Relaxed surfaces of La6Ni6P16S (Cm)

Miller indices refer to the conventional cell with roughly a = 10.2 Å, b = 14.4 Å, c = 8.8 Å, beta = 125.3°. A slab's termination, or an adsorbate's site, needn't be the most stable one. Unless it was free, the lattice is the bulk crystal's, which may come from another functional.

A (20-1) slab (18 La, 18 Ni, 48 P and 3 S atoms), relaxed in r2SCAN with the first 29 atoms held:
87
Lattice="10.2034 0 0 0.0036 10.2034 0 0 0 29.629" pbc="T T F"
S 3.045 3.043 12.909
P 7.093 7.09 12.988
Ni 5.046 2.509 13.636
Ni 2.511 5.045 13.636
La 10.177 7.192 13.647
La 7.196 10.175 13.647
La 10.129 2.924 13.658
Ni 7.608 5.059 13.657
Ni 5.061 7.606 13.657
La 2.927 10.128 13.658
P 10.166 10.163 13.667
P 7.064 3.039 14.321
P 3.041 7.063 14.321
P 4.369 1.971 15.675
P 1.973 4.368 15.675
P 8.125 5.724 15.686
P 5.727 8.123 15.686
La 5.052 5.05 15.805
P 7.944 7.941 15.801
P 2.153 2.153 15.857
Ni 10.15 5.048 16.202
Ni 5.052 10.149 16.202
P 7.237 2.859 16.546
P 2.861 7.236 16.546
La 10.168 10.165 16.618
P 7.066 0.648 16.702
P 9.463 3.021 16.72
P 0.651 7.066 16.702
P 3.025 9.462 16.72
S 7.989 7.986 7.625
P 2.156 2.155 7.841
Ni 2.326 0.136 8.622
Ni 0.137 2.326 8.622
P 5.093 5.091 8.591
Ni 9.965 7.922 8.628
Ni 7.926 9.962 8.628
La 5.013 2.157 8.789
La 2.158 5.012 8.789
La 8.012 5.189 8.774
La 5.191 8.011 8.774
P 8.192 1.932 8.942
P 1.935 8.192 8.942
P 3.06 0.641 10.563
P 0.642 3.06 10.563
P 9.494 7.09 10.569
P 7.093 9.491 10.569
P 2.866 2.865 10.697
La 10.175 10.171 10.693
P 7.272 7.269 10.803
Ni 10.173 5.071 11.103
Ni 5.074 10.172 11.103
P 7.953 2.189 11.235
P 2.192 7.952 11.235
P 5.777 1.989 11.614
P 8.142 4.387 11.623
La 5.084 5.082 11.594
P 1.991 5.776 11.614
P 4.39 8.14 11.623
S 8.077 8.074 17.983
P 2.03 2.03 18.07
Ni 10.176 2.433 18.727
Ni 10.099 7.633 18.704
Ni 7.637 10.096 18.704
Ni 2.437 10.175 18.727
La 5.058 2.075 18.803
P 5.047 5.045 18.796
La 8.003 4.983 18.796
La 2.076 5.057 18.803
La 4.986 8.001 18.796
P 8.156 1.903 19.377
P 1.906 8.155 19.377
P 3.025 0.681 20.777
P 0.682 3.025 20.777
P 9.393 7.023 20.76
P 7.026 9.39 20.76
La 10.15 10.147 20.985
P 2.853 2.852 21.091
P 7.23 7.227 21.086
Ni 10.134 5.024 21.248
Ni 5.028 10.133 21.248
P 7.931 2.115 21.586
P 2.118 7.931 21.586
La 5.033 5.031 21.741
P 5.756 1.957 21.785
P 8.097 4.295 21.767
P 1.959 5.755 21.785
P 4.298 8.096 21.767

A (20-1) slab (18 La, 18 Ni, 48 P and 3 S atoms), relaxed in r2SCAN with the first 29 atoms held:
87
Lattice="10.2034 0 0 0.0036 10.2034 0 0 0 29.5524" pbc="T T F"
P 4.369 1.971 12.909
P 1.973 4.368 12.909
P 8.125 5.724 12.92
P 5.727 8.123 12.92
La 5.052 5.05 13.038
P 7.944 7.941 13.034
P 2.153 2.153 13.09
Ni 10.15 5.048 13.436
Ni 5.052 10.149 13.436
P 7.237 2.859 13.78
P 2.861 7.236 13.78
P 7.066 0.648 13.935
P 0.651 7.066 13.935
La 10.168 10.165 13.852
P 9.463 3.021 13.954
P 3.025 9.462 13.954
S 8.126 8.123 15.232
P 1.968 1.967 15.311
La 5.052 2.069 15.97
Ni 10.139 2.483 15.979
P 5.041 5.039 15.99
La 8.005 5.005 15.981
La 2.07 5.051 15.97
Ni 10.128 7.589 15.958
La 5.008 8.003 15.981
Ni 2.486 10.138 15.979
Ni 7.593 10.125 15.958
P 8.119 1.94 16.643
P 1.943 8.119 16.643
P 9.478 7.103 7.824
P 7.107 9.476 7.824
P 3.029 0.698 7.865
P 0.699 3.029 7.865
La 10.182 10.178 7.89
P 2.871 2.87 7.985
P 7.329 7.327 8.108
Ni 10.193 5.078 8.388
Ni 5.082 10.191 8.388
P 8.004 2.163 8.529
P 2.166 8.003 8.529
La 5.095 5.093 8.684
P 5.841 1.991 8.835
P 1.993 5.84 8.835
P 8.181 4.337 8.854
P 4.34 8.179 8.854
S 3.096 3.095 10.189
P 7.054 7.051 10.306
La 10.151 2.91 10.83
La 10.155 7.193 10.814
La 2.913 10.149 10.83
La 7.196 10.152 10.814
P 10.158 10.154 10.842
Ni 5.087 2.562 10.889
Ni 7.572 5.019 10.909
Ni 2.564 5.087 10.889
Ni 5.021 7.57 10.909
P 7.128 2.969 11.557
P 2.971 7.127 11.557
P 3.025 0.706 17.977
P 0.708 3.024 17.977
P 9.479 7.069 18.011
P 7.072 9.476 18.011
La 10.172 10.169 18.068
P 2.894 2.893 18.158
P 7.292 7.29 18.401
Ni 10.179 5.034 18.558
Ni 5.037 10.177 18.558
P 7.95 2.13 18.867
P 2.132 7.949 18.867
La 5.006 5.005 18.992
P 8.149 4.344 19.057
P 4.346 8.148 19.057
P 5.701 1.978 19.174
P 1.981 5.7 19.174
P 7.057 7.055 20.66
La 7.256 0.05 20.867
La 10.171 2.895 20.861
La 0.052 7.256 20.867
La 2.899 10.17 20.861
Ni 7.445 4.895 20.994
Ni 4.898 7.443 20.994
P 10.181 10.178 21.056
Ni 5.17 2.674 21.163
Ni 2.676 5.169 21.163
S 3.023 3.022 21.572
P 7.223 2.938 21.813
P 2.941 7.222 21.813

A (021) slab (12 La, 12 Ni, 32 P and 2 S atoms), relaxed in r2SCAN with the first 29 atoms held:
58
Lattice="10.1781 0 0 0.0437 10.2033 0 0 0 24.5116" pbc="T T F"
P 5.804 2.019 10.513
P 8.195 4.399 10.526
P 2.086 5.786 10.528
P 4.498 8.177 10.534
La 5.143 5.09 10.639
P 8.03 2.19 10.695
P 2.276 8 10.71
Ni 5.129 0.002 11.053
Ni 0.041 5.117 11.057
P 2.941 2.914 11.419
P 7.303 7.314 11.397
La 0.04 0.034 11.472
P 3.104 0.687 11.583
P 0.715 3.096 11.59
S 9.499 7.122 11.589
P 7.197 9.531 11.578
P 8.193 2.026 12.922
P 2.086 8.182 12.925
Ni 2.574 0.002 13.608
Ni 7.664 0 13.606
La 5.129 2.136 13.575
Ni 0.04 2.555 13.607
La 2.199 5.102 13.607
P 5.15 5.1 13.609
La 8.101 5.086 13.624
Ni 0.041 7.652 13.594
La 5.143 8.071 13.621
P 2.064 2.03 14.281
P 8.195 8.184 14.311
P 7.239 3.004 7.722
P 3.059 7.212 7.733
P 0.088 10.2 8.48
Ni 5.265 2.787 8.593
Ni 7.463 4.97 8.601
Ni 2.829 5.239 8.599
Ni 5.033 7.431 8.603
La 7.295 0.114 8.696
La 10.127 2.94 8.713
La 0.19 7.277 8.714
La 3.017 10.101 8.714
P 3.116 3.087 9.076
P 7.186 7.128 9.06
P 7.088 0.747 15.615
P 9.479 3.114 15.631
P 0.78 7.113 15.626
P 3.134 9.424 15.635
La 0.051 10.179 15.822
P 2.976 7.249 15.884
P 7.311 2.907 15.955
Ni 5.079 0.011 16.109
Ni 0.039 5.116 16.123
P 2.19 2.227 16.487
La 5.119 5.158 16.547
P 8.029 8.028 16.506
S 4.343 2.065 16.577
P 2.079 4.415 16.624
P 8.177 5.832 16.611
P 5.83 8.189 16.635

A (11-1) slab (12 La, 12 Ni, 32 P and 2 S atoms), relaxed in r2SCAN with the first 23 atoms held:
58
Lattice="8.8281 0 0 2.9588 8.3464 0 0 0 28.3855" pbc="T T F"
Ni 1.489 1.036 11.569
Ni 10.327 7.295 11.566
P 1.963 5.152 11.654
P 6.303 8.21 11.679
P 4.669 0.574 13.323
P 1.967 2.232 13.346
La 4.189 6.578 13.344
La 7.637 1.746 13.369
P 5.909 4.163 13.375
P 9.712 4.173 13.355
P 9.074 7.227 13.37
P 1.982 5.144 15.047
S 6.362 8.253 15.01
Ni 1.522 1.032 15.15
Ni 10.341 7.293 15.164
La 4.208 2.97 15.47
La 7.654 5.349 15.458
P 6.341 0.682 16.014
P 9.102 2.621 16.009
P 3.383 7.777 16.217
P 4.658 5.966 16.474
Ni 7.411 8.339 16.937
Ni 1.516 4.159 16.961
S 9.352 4.31 7.743
P 4.828 1.019 7.864
Ni 4.356 3.02 8.327
Ni 7.485 5.214 8.346
La 10.003 7.133 8.405
La 1.717 1.297 8.456
P 3.321 4.941 8.699
P 6.098 6.87 8.675
P 6.306 3.534 9.017
P 7.596 1.754 9.191
Ni 10.311 4.207 9.758
Ni 7.373 8.336 9.777
P 4.643 6 10.156
P 3.366 7.782 10.504
P 6.319 0.677 10.689
P 9.04 2.609 10.68
La 4.198 2.985 11.258
La 7.583 5.378 11.262
P 7.608 1.796 17.44
P 6.32 3.597 17.616
P 3.375 4.867 17.939
P 6.165 6.791 17.906
La 10.024 7.113 18.538
La 1.787 1.265 18.627
Ni 4.482 3.145 18.76
Ni 7.363 5.156 18.758
P 4.895 0.977 18.875
P 9.275 4.084 18.872
La 7.169 2.321 20.311
La 4.72 6.155 20.445
P 8.776 0.003 20.489
P 3.942 0.022 20.615
P 7.769 6.342 20.599
P 3.441 3.259 20.66
P 1.478 4.046 20.785

A (010) slab (12 La, 12 Ni, 32 P and 2 S atoms), relaxed in r2SCAN with the first 23 atoms held:
58
Lattice="8.8049 0 0 -2.9727 8.3414 0 0 0 28.3726" pbc="T T F"
Ni 4.408 0.006 11.428
Ni -1.481 4.177 11.426
P 1.662 2.373 11.939
P 0.38 0.554 12.188
P 6.057 5.709 12.374
P 3.294 7.643 12.357
La 4.615 2.978 12.914
La 1.21 5.376 12.925
Ni 7.319 1.036 13.241
Ni -1.498 7.306 13.232
P 3.33 0.137 13.338
P -1.009 3.197 13.339
S 6.051 1.043 15.034
La 1.236 1.765 15.034
P 2.93 4.183 15.034
P 6.727 4.177 15.034
P -1.009 6.14 15.034
La 4.637 6.589 15.034
P 1.598 7.74 15.034
P 3.33 0.137 16.73
P -1.009 3.197 16.728
Ni 7.319 1.036 16.827
Ni -1.498 7.306 16.835
P 4.657 0.004 7.622
P 4.668 2.135 7.698
P 7.399 3.656 7.689
S 0.262 5.09 7.726
P -2.905 8.289 7.933
La 1.504 2.38 7.962
La 4.241 6.016 8.061
P 6.262 4.299 9.466
P 1.826 7.35 9.538
Ni 4.361 3.168 9.591
Ni 1.5 5.168 9.581
La 7.015 1.253 9.793
La -1.24 7.086 9.928
P 3.137 1.54 10.454
P 0.379 3.495 10.51
P 3.304 4.723 10.733
P 4.571 6.539 10.936
La 4.582 2.966 17.187
La 1.215 5.338 17.173
P 6.045 5.742 17.716
P 3.331 7.641 17.735
P 0.381 0.555 17.888
P 1.635 2.342 18.318
Ni 7.298 4.168 18.633
Ni 1.432 8.311 18.63
P 4.621 6.597 19.229
P 3.369 4.801 19.394
P 3.139 1.449 19.756
P 0.295 3.454 19.764
La 7.018 1.158 19.96
La -1.271 7.038 19.959
Ni 4.509 3.16 20.147
Ni 1.445 5.317 20.158
P 6.239 4.265 20.57
P 1.889 7.327 20.557
